Relaxed structures from a DFT study of one Ar atom in amorphous Nb2O5

They can include metastable forms, forms that only their symmetry keeps from distorting, and reference structures, such as a clean host or a free molecule. Many lattices were held, and may come from another functional. Learned potentials proposed many of the starting structures, and made any amorphous part.

A cell of the film (30 Nb and 75 O atoms), relaxed in r2SCAN+rVV10:
105
Lattice="11.3899 -0.5111 0.0413 -0.4884 11.5831 0.5263 0.0426 0.534 10.9137" pbc="T T T"
O 10.018 0.454 0.267
O 3.236 2.212 0.838
O 10.059 7.057 0.836
O 7.43 7.277 0.83
Nb 0.555 8.472 0.791
O 2.592 4.681 0.884
O 0.866 6.571 0.948
O 7.307 0.059 0.977
O -0.022 3.906 1.118
O 8.521 4.813 1.209
Nb 10.418 5.067 1.232
Nb 6.655 5.401 1.24
Nb 3.054 6.435 1.194
O 4.88 6.377 1.258
O 2.511 8.487 1.428
O 4.939 9.698 1.393
Nb 1.664 3.035 1.531
O 5.874 3.761 1.671
Nb 8.883 -0.131 1.808
O 8.938 9.62 1.819
O 5.477 1.18 2.288
O 0.12 9.072 2.546
O 0.763 1.546 2.591
Nb 5.275 10.953 2.818
O 9.009 1.276 3.03
O 10.585 5.361 3.063
O 2.763 6.378 3.117
O 3.278 10.692 3.143
O 2.1 3.671 3.227
O 6.726 5.868 3.157
O 8.754 7.639 3.341
Nb 5.486 2.81 3.356
O 7.079 10.381 3.59
Nb 10.2 8.613 3.922
O 4.595 4.383 3.963
O 9.899 10.498 4.11
Nb 0.374 0.77 4.229
O 7.101 2.831 4.185
O 4.115 1.899 4.405
Nb 2.857 5.043 4.388
Nb 7.434 6.835 4.54
O 5.844 8.22 4.631
O 9.961 3.488 4.758
O 4.999 10.742 4.8
Nb 8.818 2.02 4.931
O 1.014 10.766 4.893
Nb 10.662 5.275 5.045
Nb 2.921 10.441 4.965
O 1.089 5.413 5.112
O 10.844 7.322 5.096
O 7.669 0.344 5.211
O 10.334 0.897 5.345
O 8.697 5.738 5.274
O 1.583 1.626 5.44
O 3.195 8.705 5.522
O 8.24 8.639 5.614
Nb 6.791 10.194 5.578
O 3.783 6.196 5.743
Nb 3.341 1.736 6.179
Nb 4.817 7.762 6.169
O 3.043 3.862 6.315
O 6.508 6.609 6.321
O 5.309 2.253 6.641
O 3.114 11.457 6.589
O 8.128 2.496 6.689
O 10.648 4.99 7.032
O 5.489 9.491 6.958
O 10.407 9.206 7.243
O 7.805 10.202 7.471
Nb 3.585 5.117 7.642
Nb 8.675 8.373 7.567
O 5.482 4.571 7.728
Nb 6.58 2.564 7.844
O 1.521 9.562 7.833
O 2.096 6.419 7.871
O 8.634 6.444 7.987
O 4.709 6.915 8.004
O 3.048 1.717 8.122
O 6.786 0.617 8.229
O 0.108 0.457 8.402
Nb 6.648 6.081 8.392
Nb 9.645 4.585 8.515
O 7.719 4.21 8.584
O 6.984 8.124 8.612
O 10.248 2.736 8.834
Nb 1.958 8.016 8.807
Nb -0.117 10.143 8.873
Nb 6.378 10.331 8.852
O 3.222 4.164 9.171
O 9.394 8.851 9.334
O 5.418 2.532 9.528
O 0.275 8.126 9.548
O 4.603 9.92 9.499
Nb 11.11 1.341 9.712
Nb 3.633 2.315 9.871
O 10.304 5.294 10.016
O 6.397 5.875 10.188
O 3.156 7.774 10.237
O 1.674 10.011 10.268
O 7.441 10.209 10.329
O 1.271 2.465 10.37
O 3.768 0.428 10.491
O 10.784 9.837 10.934
Nb 3.558 10.202 11.042
Nb 8.75 8.998 11.279

A cell of the film with one added Ar (1 Ar, 30 Nb and 75 O atoms), relaxed in r2SCAN+rVV10:
106
Lattice="11.7496 0.6329 -0.6674 0.645 11.8443 -0.1247 -0.666 -0.1258 11.2873" pbc="T T T"
O 1.834 0.998 0.176
Nb 10.314 3.914 0.162
O 3.084 9.583 0.237
Nb 5.35 5.588 0.356
Nb 11.427 10.789 0.436
Nb 6.346 12.016 0.441
O 4.51 1.631 0.56
O 11.197 2.218 0.635
O 11.742 6.774 0.582
O 8.947 5.095 0.806
O 7.991 10.645 0.903
O 3.873 4.375 1.008
O 4.406 7.032 1.058
Nb 8.518 8.787 1.185
O 10.495 9.313 1.209
Nb 3 8.267 1.432
O 6.541 4.923 1.555
O 5.392 10.953 1.626
O 7.217 7.575 1.66
Nb 3.634 2.741 1.825
O 1.221 10.915 1.919
Nb 1.025 0.923 2.005
O 11.023 4.259 1.995
O 10.333 11.947 1.95
O 6.772 1.046 2.118
O 1.794 2.976 2.107
O 9.574 7.291 2.314
Nb 11.601 7.625 2.346
Nb 8.118 5.884 2.373
O 1.324 8.085 2.362
Nb 8.671 11.697 2.583
O 2.982 0.722 2.711
O 3.865 9.184 2.87
O 8.366 9.799 3.229
Nb 4.395 10.921 3.318
O 4.662 2.946 3.357
Ar 3.362 6.226 3.619
O 8.938 4.891 3.733
O 0.581 1.534 3.791
O 6.756 6.259 3.819
O 0.536 5.554 3.857
Nb 0.56 3.433 3.964
O 11.478 8.716 4.016
O 5.958 10.75 4.261
O 8.578 12.047 4.495
O 2.416 3.708 4.729
O 2.951 10.865 4.709
O 11.258 4.045 4.855
Nb 7.663 9.98 5.077
Nb 4.14 3.219 5.21
Nb 9.474 4.237 5.51
O 5.215 4.77 5.523
O 7.132 8.343 5.485
O 3.641 1.355 5.614
O 8.74 2.574 5.62
Nb 6.259 6.355 5.581
O 5.985 2.279 5.799
O 4.718 7.456 5.811
Nb 11.204 9.216 5.789
O 9.517 9.914 5.856
O 8.136 5.736 6.143
Nb 7.355 1.237 6.183
O 10.576 7.371 6.225
O 0.557 10.181 6.316
Nb 2.417 10.541 6.427
O 7.155 11.237 6.512
O 2.897 8.778 6.788
O 3.64 3.26 7.214
O 10.14 4.737 7.19
O 4.266 11.02 7.252
O 1.546 0.484 7.441
Nb 3.405 1.228 7.492
Nb 9.494 6.578 7.508
O 5.935 6.463 7.717
Nb 4.173 7.565 7.679
O 7.943 1.425 7.944
O 3.284 5.852 7.896
O 8.266 7.963 7.883
O 0.4 8.374 8.238
O 5.038 0.948 8.317
O 5.61 8.861 8.363
Nb 6.017 10.763 8.391
O 11.111 1.896 8.644
Nb 2.995 4.21 8.831
O 10.731 7.02 8.975
O 7.706 11.019 9.036
O 2.405 2.165 9.062
O 8.289 5.748 9.128
Nb 7.092 7.081 9.204
O 3.091 8.105 9.244
O 1.674 10.643 9.195
Nb 0.975 0.764 9.569
Nb 1.43 8.845 9.719
Nb 7.881 0.992 9.809
O 1.457 4.701 9.764
O 4.348 4.29 10.021
O 5.22 10.987 10.121
O 11.577 9.866 10.308
O 8.537 2.706 10.362
O 10.917 4.518 10.351
O 5.682 6.495 10.416
O 9.823 11.802 10.554
O 7.815 8.228 10.684
O 6.385 1.135 10.805
Nb 0.095 5.651 10.856
O 1.33 7.12 11.1

A cell of the film with one added Ar (1 Ar, 30 Nb and 75 O atoms), relaxed in r2SCAN+rVV10:
106
Lattice="11.7496 0.6329 -0.6674 0.645 11.8443 -0.1247 -0.666 -0.1258 11.2873" pbc="T T T"
O 1.813 0.924 0.132
Nb 10.309 3.927 0.137
O 3.094 9.571 0.201
Nb 5.362 5.547 0.414
Nb 11.402 10.809 0.423
Nb 6.339 12.031 0.438
O 11.724 6.803 0.548
O 4.485 1.637 0.58
O 11.188 2.214 0.606
O 8.969 5.128 0.788
O 7.999 10.653 0.893
O 3.903 4.359 1.117
O 4.382 6.952 1.196
Nb 8.535 8.797 1.201
O 10.52 9.324 1.223
Nb 3.017 8.251 1.408
O 6.587 4.902 1.575
O 5.404 10.959 1.627
O 7.232 7.581 1.657
Nb 1.019 0.903 1.945
Nb 3.65 2.71 1.891
O 1.212 10.889 1.904
O 10.328 11.964 1.949
O 1.782 2.932 2.048
O 11.023 4.25 1.968
O 6.777 1.066 2.089
O 9.595 7.304 2.326
Nb 8.152 5.904 2.379
Nb 11.643 7.612 2.353
O 1.401 8.009 2.402
Nb 8.662 11.713 2.572
O 2.968 0.704 2.697
O 3.872 9.173 2.855
O 8.355 9.812 3.226
Nb 4.383 10.907 3.31
O 4.738 2.847 3.394
O 8.959 4.907 3.732
O 0.586 1.502 3.756
O 0.588 5.523 3.8
O 6.788 6.299 3.816
Nb 0.575 3.386 3.907
O 11.499 8.684 4.033
O 5.941 10.75 4.266
O 8.527 12.078 4.474
O 2.466 3.737 4.593
O 2.95 10.857 4.703
O 11.248 3.983 4.79
Nb 7.644 10.002 5.076
Nb 4.143 3.243 5.202
Nb 9.492 4.228 5.5
O 5.208 4.794 5.477
O 7.109 8.367 5.513
O 3.614 1.379 5.606
O 8.735 2.575 5.622
Nb 6.246 6.38 5.566
O 5.972 2.31 5.847
O 4.649 7.402 5.804
Nb 11.18 9.26 5.781
O 9.503 9.992 5.834
Nb 7.342 1.256 6.183
O 8.114 5.711 6.154
O 10.398 7.463 6.191
O 0.543 10.209 6.296
Nb 2.409 10.539 6.421
O 7.137 11.258 6.509
Ar 1.136 5.462 6.737
O 2.887 8.784 6.785
O 10.176 4.761 7.149
O 3.623 3.289 7.212
O 4.247 11.039 7.25
O 1.529 0.502 7.417
Nb 3.385 1.245 7.475
Nb 9.44 6.588 7.494
O 6.001 6.528 7.687
Nb 4.209 7.604 7.694
O 7.945 1.433 7.941
O 8.258 7.98 7.962
O 3.522 5.843 8.119
O 0.359 8.378 8.213
O 5.027 0.965 8.305
O 5.583 8.893 8.365
Nb 6.005 10.802 8.389
O 11.097 1.923 8.615
Nb 3.079 4.181 8.916
O 10.776 6.962 8.906
O 7.693 11.036 9.035
O 2.415 2.15 9.07
O 8.275 5.717 9.145
O 1.636 10.64 9.145
O 3.056 8.133 9.214
Nb 7.087 7.053 9.252
Nb 0.955 0.761 9.524
Nb 1.404 8.852 9.706
Nb 7.858 1.013 9.802
O 1.56 4.696 9.868
O 4.412 4.158 10.144
O 5.203 11.008 10.117
O 10.93 4.513 10.333
O 11.558 9.87 10.303
O 8.517 2.728 10.353
O 5.629 6.488 10.43
O 9.801 11.824 10.541
O 7.825 8.221 10.703
O 6.353 1.164 10.786
Nb 0.105 5.643 10.849
O 1.337 7.129 11.089

A cell of the film with one added Ar (1 Ar, 30 Nb and 75 O atoms), relaxed in r2SCAN+rVV10:
106
Lattice="11.7496 0.6329 -0.6674 0.645 11.8443 -0.1247 -0.666 -0.1258 11.2873" pbc="T T T"
O 2.03 7.224 -0.155
O 1.814 0.982 0.175
Nb 10.321 3.911 0.168
O 3.149 9.541 0.258
Nb 5.345 5.591 0.365
Nb 11.436 10.829 0.439
Nb 6.341 12.01 0.414
O 4.497 1.611 0.525
O 11.747 6.788 0.59
O 11.183 2.22 0.678
O 8.967 5.113 0.783
O 8.001 10.657 0.895
O 3.901 4.349 0.983
Nb 8.544 8.809 1.172
O 10.524 9.343 1.213
O 4.385 6.93 1.262
O 6.577 4.909 1.494
Nb 3.034 8.246 1.479
O 7.228 7.6 1.628
O 5.402 10.939 1.612
Nb 3.647 2.725 1.813
O 10.307 11.979 1.945
Nb 1.04 0.944 2.012
O 11.041 4.298 1.997
O 1.221 10.935 1.959
O 6.747 1.055 2.106
O 1.817 2.987 2.059
Nb 8.127 5.92 2.336
O 9.588 7.313 2.286
Nb 11.63 7.64 2.361
O 1.381 8.058 2.43
Nb 8.648 11.718 2.58
O 2.998 0.719 2.692
O 3.91 9.16 2.903
O 8.373 9.814 3.228
Nb 4.416 10.921 3.306
O 4.663 2.918 3.357
O 8.953 4.961 3.704
O 0.659 1.604 3.79
O 0.614 5.587 3.85
O 6.733 6.269 3.761
Nb 0.563 3.496 3.978
O 11.433 8.672 4.045
O 5.972 10.787 4.255
O 8.545 12.075 4.497
O 2.435 3.826 4.687
O 2.949 10.854 4.681
O 11.229 4.109 4.841
Ar 10.729 1.142 5.073
Nb 7.676 9.981 5.08
Nb 4.11 3.238 5.191
Nb 9.418 4.313 5.501
O 5.26 4.728 5.487
Nb 6.228 6.356 5.521
O 7.083 8.359 5.466
O 3.525 1.387 5.594
O 8.498 2.751 5.596
O 5.87 2.204 5.833
O 4.643 7.348 5.755
Nb 11.196 9.133 5.836
O 9.529 9.898 5.863
O 8.133 5.8 6.114
Nb 7.303 1.25 6.18
O 10.581 7.313 6.268
O 0.663 9.99 6.374
Nb 2.477 10.518 6.415
O 7.159 11.218 6.518
O 2.989 8.774 6.798
O 3.639 3.263 7.213
O 10.074 4.717 7.214
O 4.31 11.022 7.201
O 1.564 0.436 7.46
Nb 3.405 1.236 7.479
Nb 9.462 6.56 7.565
O 5.933 6.468 7.68
Nb 4.172 7.513 7.669
O 7.954 1.423 7.923
O 3.254 5.825 7.879
O 8.252 7.973 7.886
O 5.037 0.948 8.309
O 0.405 8.315 8.308
O 5.62 8.852 8.354
Nb 6.027 10.754 8.372
O 11.114 1.847 8.622
Nb 2.988 4.194 8.839
O 10.706 7.012 9.015
O 7.709 11.022 9.032
O 2.402 2.152 9.056
O 8.226 5.766 9.129
Nb 7.043 7.125 9.201
O 3.116 8.063 9.247
O 1.705 10.614 9.226
Nb 0.981 0.733 9.569
Nb 1.468 8.814 9.749
Nb 7.886 0.998 9.792
O 1.456 4.697 9.773
O 4.36 4.308 10.007
O 5.215 10.979 10.101
O 8.547 2.709 10.354
O 10.927 4.514 10.361
O 5.605 6.568 10.405
O 9.842 11.814 10.524
O 7.818 8.248 10.67
O 6.394 1.132 10.8
Nb 0.1 5.651 10.877
O -0.125 9.243 11.024

A cell of the film with one added Ar (1 Ar, 30 Nb and 75 O atoms), relaxed in r2SCAN+rVV10:
106
Lattice="11.7496 0.6329 -0.6674 0.645 11.8443 -0.1247 -0.666 -0.1258 11.2873" pbc="T T T"
O 2.071 7.199 -0.169
O 1.856 0.951 0.184
Nb 10.369 3.875 0.174
O 3.17 9.539 0.224
Nb 5.363 5.618 0.383
Nb 6.384 12.036 0.417
Nb 11.481 10.773 0.457
O 4.551 1.656 0.554
O 11.755 6.796 0.582
O 11.232 2.186 0.679
O 8.999 5.049 0.804
O 8.024 10.648 0.907
O 3.898 4.394 1.065
Nb 8.561 8.789 1.209
O 10.543 9.303 1.226
O 4.431 6.973 1.28
O 6.598 4.899 1.489
Nb 3.045 8.253 1.458
O 7.265 7.555 1.637
O 5.436 10.972 1.618
Nb 3.678 2.745 1.84
O 1.278 10.889 1.948
O 10.371 11.944 1.94
Nb 1.079 0.905 2.025
O 11.082 4.262 2.01
O 6.827 1.066 2.104
O 1.828 2.946 2.09
O 9.614 7.271 2.32
Nb 8.169 5.865 2.358
Nb 11.662 7.6 2.368
O 1.402 8.039 2.415
Nb 8.703 11.699 2.562
O 3.028 0.724 2.711
O 3.912 9.183 2.884
O 8.395 9.789 3.218
Nb 4.445 10.923 3.308
O 4.739 2.907 3.359
O 8.973 4.89 3.733
O 0.643 1.533 3.82
O 6.771 6.229 3.771
O 0.646 5.548 3.851
Nb 0.616 3.427 3.974
O 11.501 8.684 4.037
O 6.007 10.773 4.249
O 8.626 12.029 4.487
O 2.498 3.758 4.659
O 2.979 10.878 4.689
O 11.298 4.077 4.867
Nb 7.689 9.965 5.072
Nb 4.184 3.207 5.194
O 7.099 8.338 5.447
Nb 9.509 4.262 5.528
O 5.288 4.726 5.521
Nb 6.258 6.354 5.527
O 3.639 1.36 5.606
O 8.753 2.606 5.634
O 4.653 7.358 5.727
O 6.01 2.206 5.793
Nb 11.235 9.209 5.804
O 9.536 9.888 5.85
O 8.151 5.769 6.131
Nb 7.417 1.205 6.162
O 10.596 7.373 6.259
O 0.579 10.175 6.312
Nb 2.44 10.557 6.404
O 7.178 11.209 6.504
O 2.932 8.796 6.763
O 3.632 3.261 7.2
O 10.114 4.754 7.226
O 4.276 11.032 7.234
O 1.558 0.489 7.438
Nb 3.417 1.236 7.485
Nb 9.466 6.615 7.522
Nb 4.175 7.541 7.619
O 5.95 6.533 7.669
O 8.099 1.252 7.907
O 3.286 5.842 7.851
O 8.258 8.025 7.856
O 5.059 0.949 8.3
O 0.429 8.379 8.253
O 5.602 8.884 8.348
Ar 6.539 3.713 8.39
Nb 6.036 10.774 8.373
O 11.142 1.88 8.658
Nb 2.956 4.218 8.812
O 10.718 7.052 8.998
O 7.716 10.985 9.047
O 2.427 2.161 9.073
O 8.273 5.866 9.157
Nb 7.064 7.195 9.207
O 3.117 8.069 9.215
O 1.723 10.63 9.197
Nb 1.008 0.749 9.576
O 1.39 4.708 9.672
Nb 1.489 8.834 9.725
Nb 7.954 0.945 9.789
O 4.246 4.357 10.065
O 5.231 11.013 10.113
O 8.628 2.654 10.344
O 10.96 4.516 10.379
O 5.645 6.551 10.404
O 9.878 11.753 10.543
O 7.816 8.289 10.687
O 6.447 1.118 10.784
Nb 0.097 5.67 10.853
O -0.097 9.198 11.019

A cell of the film with one added Ar (1 Ar, 30 Nb and 75 O atoms), relaxed in r2SCAN+rVV10:
106
Lattice="11.7496 0.6329 -0.6674 0.645 11.8443 -0.1247 -0.666 -0.1258 11.2873" pbc="T T T"
O 2.056 7.222 -0.148
Nb 10.318 3.904 0.186
O 3.177 9.504 0.339
O 2.024 1.347 0.381
Nb 5.301 5.555 0.354
Nb 11.434 10.851 0.447
Nb 6.411 12.022 0.435
O 4.61 1.62 0.527
O 11.794 6.796 0.625
O 11.231 2.222 0.662
O 8.947 5.115 0.795
O 3.762 4.302 0.86
O 8.067 10.681 0.912
Nb 8.557 8.821 1.18
O 10.537 9.357 1.25
O 4.351 6.842 1.331
O 6.531 4.888 1.49
Nb 3.049 8.205 1.552
O 5.436 10.938 1.608
Nb 3.471 2.679 1.663
O 7.22 7.631 1.664
O 1.247 10.937 1.918
O 10.362 12.006 1.966
O 6.801 1.058 2.141
O 10.944 4.234 2.062
Nb 0.993 0.964 2.21
O 1.719 3.021 2.3
Nb 8.082 5.938 2.319
O 9.579 7.324 2.272
Nb 11.605 7.644 2.369
O 1.403 8.038 2.499
Nb 8.707 11.733 2.618
O 2.97 0.678 2.717
O 3.973 9.116 2.944
O 8.397 9.834 3.248
O 4.432 2.948 3.26
Nb 4.454 10.899 3.289
O 8.935 5.049 3.714
O 6.676 6.264 3.756
O 0.524 1.533 3.926
O 0.51 5.561 3.906
Nb 0.485 3.523 4.033
O 11.434 8.671 4.069
O 6.003 10.821 4.256
O 8.609 12.101 4.528
O 2.976 10.865 4.661
O 2.332 3.839 4.804
O 11.145 4.089 4.894
Nb 4.039 3.224 5.127
Nb 7.687 9.982 5.093
O 8.327 2.848 5.514
Nb 9.333 4.356 5.501
O 5.208 4.714 5.464
Nb 6.184 6.34 5.515
O 7.07 8.37 5.461
O 3.407 1.415 5.619
O 5.773 2.139 5.742
O 4.63 7.379 5.761
Nb 11.224 9.186 5.847
O 9.544 9.909 5.88
Ar 10.607 1.317 6.026
O 8.091 5.867 6.12
Nb 7.251 1.274 6.159
O 10.608 7.368 6.338
O 0.668 10.069 6.286
Nb 2.494 10.562 6.392
O 7.171 11.233 6.514
O 2.96 8.818 6.792
O 3.637 3.282 7.22
O 9.986 4.743 7.231
O 4.361 11.041 7.164
Nb 3.407 1.261 7.509
O 1.611 0.388 7.621
Nb 9.454 6.598 7.587
O 5.891 6.478 7.706
Nb 4.156 7.563 7.67
O 7.912 1.507 7.895
O 3.225 5.886 7.869
O 8.225 7.992 7.915
O 5.056 0.975 8.31
O 0.431 8.456 8.328
O 5.615 8.876 8.36
Nb 6.031 10.779 8.369
Nb 2.985 4.237 8.8
O 11.23 1.951 8.876
O 7.737 11.06 9
O 2.456 2.192 9.105
O 10.691 7.035 9.053
O 8.201 5.786 9.152
Nb 7.009 7.13 9.215
O 3.11 8.137 9.248
O 1.686 10.718 9.524
O 1.416 4.715 9.713
Nb 1.095 0.826 9.786
Nb 7.908 1.006 9.758
Nb 1.472 8.865 9.824
O 4.367 4.336 9.961
O 5.263 11 10.107
O 8.575 2.721 10.344
O 10.94 4.541 10.422
O 5.582 6.581 10.465
O 9.87 11.829 10.502
O 7.803 8.258 10.685
O 6.453 1.142 10.81
Nb 0.119 5.663 10.875
O -0.146 9.189 11.07

A cell of the film (30 Nb and 75 O atoms), relaxed in r2SCAN+rVV10:
105
Lattice="11.7496 0.6329 -0.6674 0.645 11.8443 -0.1247 -0.666 -0.1258 11.2873" pbc="T T T"
O 1.827 1 0.185
Nb 10.33 3.897 0.164
O 3.14 9.542 0.241
Nb 5.348 5.581 0.381
Nb 11.43 10.804 0.436
Nb 6.353 11.99 0.429
O 4.512 1.595 0.548
O 11.754 6.788 0.591
O 11.194 2.205 0.665
O 8.975 5.088 0.799
O 8.009 10.63 0.899
O 3.894 4.33 0.993
Nb 8.55 8.778 1.177
O 10.528 9.316 1.219
O 4.379 6.923 1.268
O 6.577 4.899 1.517
Nb 3.026 8.239 1.46
O 5.403 10.925 1.622
O 7.244 7.567 1.651
Nb 3.645 2.706 1.821
O 1.232 10.903 1.93
O 10.332 11.958 1.935
Nb 1.034 0.916 2.024
O 11.052 4.276 2
O 6.768 1.027 2.118
O 1.807 2.958 2.103
O 9.601 7.284 2.317
Nb 8.146 5.884 2.363
Nb 11.64 7.614 2.374
O 1.39 8.033 2.424
Nb 8.675 11.692 2.581
O 2.993 0.703 2.699
O 3.888 9.158 2.897
O 8.375 9.794 3.232
O 4.682 2.908 3.347
Nb 4.41 10.904 3.312
O 8.953 4.896 3.73
O 0.608 1.541 3.809
O 6.762 6.255 3.789
O 0.612 5.558 3.862
Nb 0.586 3.444 3.963
O 11.478 8.696 4.043
O 5.969 10.759 4.261
O 8.592 12.045 4.492
O 2.457 3.779 4.675
O 2.944 10.876 4.688
O 11.274 4.069 4.853
Nb 7.672 9.981 5.078
Nb 4.145 3.233 5.19
Nb 9.488 4.25 5.515
O 5.237 4.763 5.488
Nb 6.248 6.364 5.542
O 7.108 8.349 5.48
O 3.62 1.375 5.603
O 8.749 2.587 5.616
O 5.984 2.271 5.796
O 4.663 7.4 5.751
Nb 11.21 9.217 5.814
O 9.517 9.906 5.87
O 8.133 5.744 6.136
Nb 7.365 1.244 6.173
O 10.564 7.377 6.255
O 0.554 10.185 6.32
Nb 2.415 10.557 6.407
O 7.158 11.245 6.502
O 2.897 8.795 6.766
O 3.639 3.273 7.202
O 10.131 4.742 7.204
O 4.266 11.034 7.224
O 1.543 0.486 7.445
Nb 3.399 1.243 7.482
Nb 9.466 6.583 7.52
Nb 4.153 7.556 7.634
O 5.913 6.476 7.691
O 7.938 1.435 7.939
O 3.258 5.854 7.865
O 8.241 7.968 7.895
O 5.026 0.952 8.317
O 0.403 8.386 8.26
O 5.589 8.871 8.324
Nb 6.009 10.767 8.369
O 11.113 1.886 8.647
Nb 2.984 4.22 8.823
O 10.699 7.02 9
O 7.699 11.023 9.02
O 2.404 2.176 9.059
O 8.228 5.745 9.124
Nb 7.046 7.089 9.203
O 3.095 8.094 9.22
O 1.694 10.647 9.222
Nb 0.981 0.768 9.578
O 1.445 4.713 9.749
Nb 1.459 8.847 9.738
Nb 7.88 0.985 9.8
O 4.341 4.326 10.009
O 5.223 10.968 10.11
O 8.551 2.697 10.361
O 10.934 4.515 10.365
O 5.618 6.553 10.436
O 9.833 11.793 10.526
O 7.824 8.219 10.679
O 6.392 1.125 10.809
Nb 0.09 5.66 10.863
O -0.139 9.225 11.006
O 1.364 7.102 11.114

A cell of the film with one added Ar (1 Ar, 30 Nb and 75 O atoms), relaxed in r2SCAN+rVV10:
106
Lattice="11.1454 -0.0552 -0.0802 -0.0556 11.7971 -0.0985 -0.0822 -0.0988 11.8725" pbc="T T T"
Nb 3.672 3.129 -0.031
O 1.971 6.675 0.001
O 8.312 10.387 0.101
O 4.613 4.915 0.309
Nb 9.327 8.761 0.694
O 0.257 0.176 0.835
O 2.174 2.286 0.842
Nb 3.634 6.841 0.771
O 5.495 10.494 0.783
O 7.547 4.713 1.212
O 2.801 11.335 1.156
O 9.457 6.9 1.265
O 3.543 8.593 1.358
O 4.88 2.855 1.575
O 0.284 5.191 1.626
Nb 5.878 4.782 1.785
O 7.704 8.609 1.926
O 5.455 6.656 2.036
O 10.267 9.806 2.05
Nb 3.946 10.323 2.149
O 2.905 5.586 2.23
Nb 9.331 5.552 2.549
O 9.364 0.798 2.611
O 9.521 3.616 2.621
Nb 10.733 11.548 2.563
O 7.054 2.047 2.936
O 4.845 0.184 3.027
O 1.307 7.759 3.033
O 1.14 1.051 3.193
Nb 6.644 7.951 3.227
Nb 5.188 1.93 3.351
Nb 1.458 5.825 3.391
O 5.211 9.141 3.377
O 7.727 6.113 3.506
O 5.639 4.196 3.63
O 2.666 10.023 3.593
Nb 8.707 2.43 3.797
O 10.569 6.021 3.779
O 3.44 2.437 4.073
O 1.203 4.04 4.156
Nb 1.641 2.264 4.461
O 10.682 11.271 4.542
Nb 2.142 8.47 4.582
O 7.922 3.697 4.892
O 2.42 6.542 4.863
O 7.296 8.693 4.859
O 10.43 2.108 4.993
O 5.659 6.833 4.951
O 8.222 0.778 5.098
O 5.725 1.648 5.25
Nb 6.472 5.123 5.178
O 3.764 8.732 5.721
O 0.692 8.813 5.716
Nb 5.629 8.733 5.902
Nb 9.982 0.55 6.002
O 1.721 1.436 6.168
O 5.933 10.694 6.22
O 5.231 4.357 6.31
Nb 6.657 0.606 6.441
Ar 0.059 5.389 6.74
O 7.658 5.61 6.651
O 9.864 10.476 6.927
O 8.401 0.625 7.432
Nb 0.256 9.419 7.468
O 5.955 8.099 7.561
O 10.874 1.062 7.71
O 3.187 3.01 7.797
O 1.68 10.542 7.758
O 5.867 1.341 8.024
Nb 1.854 1.733 8.082
Nb 4.778 4.132 8.204
Nb 8.106 5.383 8.44
O 6.576 4.01 8.549
O 0.573 7.942 8.511
O 0.804 3.257 8.635
O 4.358 5.817 8.635
O 9.26 6.822 8.555
O 3.343 0.562 8.662
Nb 9.163 11.292 8.786
O 9.235 3.836 8.884
O 3.731 8.674 8.959
O 10.334 9.782 9.217
Nb 3.1 10.375 9.177
O 7.588 10.683 9.28
Nb 10.467 2.57 9.548
Nb 5.373 7.505 9.464
O 6.862 6.34 9.55
Nb 5.118 1.112 9.784
O 4.85 10.95 9.822
O 9.515 0.949 10.036
Nb 10.367 7.799 9.969
O 1.148 1.229 10.066
O 4.641 3.026 10.051
O 6.198 8.867 10.42
O 10.802 5.975 10.49
O 2.079 10.551 10.643
O 8.694 8.034 10.796
O 6.507 0.752 10.955
O 4.454 7.052 11.042
O 2.268 4.12 11.053
O 10.793 3.322 11.191
Nb 6.545 10.567 11.23
O 3.725 1.147 11.255
O 10.967 8.507 11.623
Nb 0.691 5.022 11.722
Nb 1.702 0.512 11.805
